Relaxed structures from a DFT study of O at the coincidence interface of Cu(111) with N-terminated WC-type TaN(0001)

They can include metastable forms and reference structures, such as a clean host or a free molecule. Learned potentials proposed many of the starting structures, and made any amorphous part.

A slab (Cu84N36OTa27), relaxed in r2SCAN with the first 30 atoms held:
148
Lattice="7.5849 4.3791 0 -7.5849 4.3791 0 0 0 35.15" pbc="T T F"
Ta 0.838 1.462 13.418
Ta -1.683 2.925 13.418
Ta 3.374 2.925 13.418
Ta -4.218 4.389 13.418
Ta 0.839 4.39 13.418
Ta 5.895 4.39 13.418
Ta -1.69 5.841 13.418
Ta 3.366 5.841 13.418
Ta 0.846 7.304 13.418
N -3.373 2.926 14.565
N 1.684 2.925 14.565
N -0.845 7.305 14.565
N -0.845 1.466 14.683
N -5.901 4.385 14.675
N -0.845 4.385 14.675
N 4.212 4.385 14.675
N -3.373 5.845 14.683
N 1.684 5.845 14.683
Cu 0.448 0.782 16.236
Cu -0.899 2.927 16.236
Cu 4.157 2.927 16.236
Cu -4.612 5.067 16.236
Cu 0.445 5.067 16.236
Cu 5.502 5.067 16.236
Cu -2.08 5.161 16.236
Cu 2.977 5.161 16.236
Cu 1.629 7.306 16.236
Cu -3.373 2.926 16.441
Cu 1.684 2.925 16.441
Cu -0.845 7.305 16.441
O -1.688 2.927 3.781
Ta -1.687 2.925 5.506
N -0.81 1.405 6.397
N -3.44 2.925 6.399
N -0.811 4.443 6.399
N 1.67 2.925 6.515
N 4.219 4.396 6.515
N -3.366 5.832 6.515
N -5.865 4.447 6.586
N 1.721 5.78 6.586
N -0.918 7.304 6.586
Ta 3.369 2.925 7.469
Ta 0.761 1.457 7.578
Ta -4.183 4.312 7.578
Ta 0.761 4.392 7.579
Ta 5.944 4.45 7.578
Ta -1.641 5.779 7.579
Ta 3.403 5.917 7.579
Ta 0.841 7.304 7.615
N -0.789 1.369 9.141
N -3.485 2.926 9.142
N 1.674 2.926 9.089
N -5.912 4.367 9.141
N 4.217 4.394 9.089
N -0.789 4.483 9.142
N -3.368 5.837 9.089
N 1.673 5.863 9.142
N -0.824 7.305 9.142
Ta -1.688 2.926 10.397
Ta 0.841 1.459 10.521
Ta 3.369 2.926 10.503
Ta -4.222 4.382 10.521
Ta 0.841 4.392 10.522
Ta 5.904 4.382 10.521
Ta -1.681 5.849 10.522
Ta 3.363 5.849 10.522
Ta 0.84 7.305 10.549
N -0.85 1.474 11.92
N -3.362 2.926 11.915
N 1.691 2.926 11.932
N -5.899 4.389 11.949
N -0.85 4.377 11.919
N 4.208 4.379 11.937
N -3.377 5.851 11.937
N -0.85 7.305 11.944
N 1.686 5.841 11.95
Cu -5.902 4.384 18.299
Cu -0.846 4.384 18.299
Cu 4.211 4.384 18.299
Cu -2.104 2.175 18.366
Cu 0.397 2.199 18.366
Cu 2.953 2.175 18.366
Cu -3.359 4.401 18.366
Cu 1.698 4.4 18.366
Cu 6.754 4.4 18.366
Cu -2.131 6.579 18.366
Cu 0.425 6.554 18.366
Cu 2.926 6.579 18.366
Cu -0.847 1.465 20.436
Cu 1.679 1.457 20.412
Cu -4.643 3.659 20.412
Cu -2.103 3.655 20.412
Cu 0.414 3.66 20.412
Cu 2.953 3.655 20.412
Cu 5.47 3.659 20.412
Cu -3.375 5.844 20.436
Cu -0.849 5.836 20.412
Cu 1.682 5.844 20.436
Cu 4.207 5.836 20.412
Cu 0.425 8.035 20.412
Cu 0.419 0.734 22.487
Cu -3.373 2.924 22.474
Cu -0.845 2.927 22.487
Cu 1.683 2.925 22.474
Cu 4.211 2.927 22.487
Cu -4.64 5.113 22.487
Cu -2.109 5.113 22.487
Cu 0.417 5.114 22.487
Cu 2.948 5.113 22.487
Cu 5.474 5.114 22.487
Cu -0.845 7.304 22.474
Cu 1.683 7.306 22.487
Cu -2.11 2.195 24.549
Cu 0.42 2.196 24.549
Cu 2.946 2.195 24.549
Cu -3.374 4.383 24.549
Cu 1.683 4.383 24.549
Cu 6.74 4.383 24.549
Cu -2.108 6.575 24.549
Cu 0.418 6.574 24.549
Cu 2.948 6.575 24.549
Cu -5.902 4.384 24.551
Cu -0.846 4.384 24.552
Cu 4.211 4.385 24.551
Cu -0.843 1.466 26.609
Cu 1.685 1.466 26.61
Cu -4.636 3.656 26.61
Cu -2.108 3.656 26.61
Cu 0.421 3.656 26.61
Cu 2.949 3.656 26.61
Cu 5.477 3.656 26.61
Cu -3.372 5.845 26.609
Cu -0.844 5.845 26.61
Cu 1.685 5.845 26.608
Cu 4.213 5.845 26.61
Cu 0.421 8.035 26.61
Cu 0.419 0.736 28.651
Cu -3.373 2.925 28.651
Cu -0.845 2.925 28.651
Cu 1.684 2.925 28.651
Cu 4.212 2.925 28.651
Cu -4.637 5.115 28.651
Cu -2.109 5.115 28.651
Cu 0.419 5.115 28.651
Cu 2.948 5.115 28.651
Cu 5.476 5.114 28.651
Cu -0.844 7.304 28.651
Cu 1.684 7.305 28.651

A slab (Cu84N36Ta27), relaxed in r2SCAN with the first 30 atoms held:
147
Lattice="7.5849 4.3791 0 -7.5849 4.3791 0 0 0 35.15" pbc="T T F"
Ta 0.838 1.462 13.418
Ta -1.683 2.925 13.418
Ta 3.374 2.925 13.418
Ta -4.218 4.389 13.418
Ta 0.839 4.39 13.418
Ta 5.895 4.39 13.418
Ta -1.69 5.841 13.418
Ta 3.366 5.841 13.418
Ta 0.846 7.304 13.418
N -3.373 2.926 14.565
N 1.684 2.925 14.565
N -0.845 7.305 14.565
N -0.845 1.466 14.683
N -5.901 4.385 14.675
N -0.845 4.385 14.675
N 4.212 4.385 14.675
N -3.373 5.845 14.683
N 1.684 5.845 14.683
Cu 0.448 0.782 16.236
Cu -0.899 2.927 16.236
Cu 4.157 2.927 16.236
Cu -4.612 5.067 16.236
Cu 0.445 5.067 16.236
Cu 5.502 5.067 16.236
Cu -2.08 5.161 16.236
Cu 2.977 5.161 16.236
Cu 1.629 7.306 16.236
Cu -3.373 2.926 16.441
Cu 1.684 2.925 16.441
Cu -0.845 7.305 16.441
Ta -1.687 2.925 5.663
N -0.824 1.43 6.345
N -3.414 2.925 6.344
N -0.825 4.42 6.345
N 1.622 2.925 6.525
N -5.887 4.409 6.541
N 4.243 4.439 6.525
N -3.342 5.79 6.525
N 1.698 5.82 6.54
N -0.873 7.304 6.541
Ta 3.369 2.925 7.532
Ta 0.812 1.448 7.6
Ta -4.216 4.351 7.599
Ta 0.812 4.403 7.599
Ta 5.927 4.402 7.6
Ta -1.658 5.828 7.6
Ta 3.369 5.879 7.599
Ta 0.84 7.305 7.571
N -0.792 1.374 9.123
N -3.479 2.926 9.122
N 1.69 2.925 9.111
N -5.897 4.393 9.13
N 4.209 4.38 9.111
N -0.792 4.477 9.122
N 1.688 5.837 9.13
N -3.376 5.85 9.112
N -0.853 7.305 9.13
Ta -1.688 2.926 10.391
Ta 0.838 1.461 10.521
Ta 3.369 2.926 10.52
Ta -4.219 4.38 10.521
Ta 0.838 4.39 10.521
Ta 5.903 4.385 10.521
Ta -1.682 5.845 10.521
Ta 3.366 5.85 10.521
Ta 0.841 7.305 10.534
N -0.851 1.477 11.919
N -3.359 2.925 11.914
N 1.685 2.926 11.937
N -5.901 4.385 11.943
N -0.851 4.375 11.918
N 4.211 4.384 11.942
N -3.374 5.846 11.943
N 1.683 5.845 11.944
N -0.844 7.305 11.938
Cu -5.902 4.375 18.299
Cu -0.846 4.375 18.299
Cu 4.211 4.375 18.299
Cu -2.103 2.165 18.365
Cu 0.398 2.19 18.365
Cu 2.953 2.165 18.366
Cu -3.359 4.392 18.367
Cu 1.698 4.391 18.367
Cu 6.754 4.391 18.367
Cu 0.425 6.544 18.365
Cu -2.13 6.569 18.365
Cu 2.926 6.569 18.365
Cu -0.846 1.448 20.436
Cu 1.68 1.44 20.412
Cu -4.642 3.642 20.413
Cu -2.103 3.638 20.412
Cu 0.414 3.642 20.413
Cu 2.954 3.638 20.413
Cu 5.471 3.642 20.413
Cu -3.374 5.827 20.436
Cu -0.849 5.819 20.412
Cu 1.682 5.827 20.436
Cu 4.208 5.819 20.412
Cu 0.425 8.017 20.412
Cu 0.42 0.71 22.487
Cu -3.372 2.9 22.475
Cu -0.844 2.902 22.488
Cu 1.684 2.9 22.475
Cu 4.212 2.902 22.488
Cu -4.639 5.089 22.488
Cu -2.108 5.089 22.488
Cu 0.418 5.089 22.488
Cu 2.949 5.089 22.488
Cu 5.474 5.089 22.488
Cu -0.844 7.279 22.475
Cu 1.684 7.281 22.487
Cu -2.109 2.165 24.55
Cu 0.421 2.166 24.55
Cu 2.947 2.165 24.55
Cu -3.373 4.354 24.55
Cu 1.684 4.354 24.55
Cu 6.74 4.354 24.55
Cu -2.108 6.545 24.55
Cu 0.419 6.545 24.55
Cu 2.949 6.545 24.55
Cu -5.901 4.355 24.552
Cu -0.845 4.355 24.552
Cu 4.212 4.355 24.552
Cu -0.843 1.433 26.609
Cu 1.686 1.433 26.61
Cu -4.635 3.622 26.611
Cu -2.107 3.622 26.61
Cu 0.422 3.622 26.61
Cu 2.95 3.622 26.61
Cu 5.478 3.622 26.61
Cu -3.371 5.812 26.609
Cu -0.843 5.812 26.61
Cu 1.686 5.812 26.609
Cu 4.214 5.812 26.61
Cu 0.421 8.001 26.61
Cu 0.42 0.701 28.652
Cu -3.372 2.89 28.652
Cu -0.844 2.891 28.652
Cu 1.685 2.89 28.652
Cu 4.213 2.89 28.652
Cu -4.637 5.08 28.652
Cu -2.108 5.08 28.652
Cu 0.42 5.08 28.652
Cu 2.949 5.08 28.652
Cu 5.477 5.08 28.652
Cu -0.844 7.27 28.652
Cu 1.684 7.27 28.652
